Relaxed crystal structures

ThRh (Cmcm), relaxed in r2SCAN+rVV10:
{"group": "Cmcm", "cell": {"a": 3.876, "b": 11.477, "c": 4.114}, "sites": [["Th", "4c", 0, 0.1354, 0.25], ["Rh", "4c", 0, 0.4015, 0.25]]}

LaIr (Cmcm), relaxed in r2SCAN+rVV10:
{"group": "Cmcm", "cell": {"a": 4.038, "b": 11.22, "c": 4.168}, "sites": [["La", "4c", 0, 0.1421, 0.25], ["Ir", "4c", 0, 0.4175, 0.25]]}

ThRu (Cmcm), relaxed in r2SCAN+rVV10:
{"group": "Cmcm", "cell": {"a": 3.841, "b": 11.661, "c": 3.929}, "sites": [["Th", "4c", 0, 0.1363, 0.25], ["Ru", "4c", 0, 0.4069, 0.25]]}

YIr (Cmcm), relaxed in r2SCAN+rVV10:
{"group": "Cmcm", "cell": {"a": 3.951, "b": 10.517, "c": 4.115}, "sites": [["Y", "4c", 0, 0.1469, 0.25], ["Ir", "4c", 0, 0.4238, 0.25]]}

AcIr (Cmcm), no spin, relaxed in r2SCAN+rVV10:
{"group": "Cmcm", "cell": {"a": 4.177, "b": 11.507, "c": 4.307}, "sites": [["Ac", "4c", 0, 0.1407, 0.25], ["Ir", "4c", 0, 0.4223, 0.25]]}

ThOs (Cmcm), relaxed in r2SCAN+rVV10:
{"group": "Cmcm", "cell": {"a": 3.939, "b": 11.476, "c": 4.018}, "sites": [["Th", "4c", 0, 0.14, 0.25], ["Os", "4c", 0, 0.4145, 0.25]]}

LaRh (Cmcm), relaxed in r2SCAN+rVV10:
{"group": "Cmcm", "cell": {"a": 3.953, "b": 11.39, "c": 4.121}, "sites": [["La", "4c", 0, 0.1387, 0.25], ["Rh", "4c", 0, 0.4113, 0.25]]}

CeIr (Cmcm), relaxed in r2SCAN+rVV10:
{"group": "Cmcm", "cell": {"a": 3.82, "b": 11.248, "c": 4.004}, "sites": [["Ce", "4c", 0, 0.1374, 0.25], ["Ir", "4c", 0, 0.4038, 0.25]]}
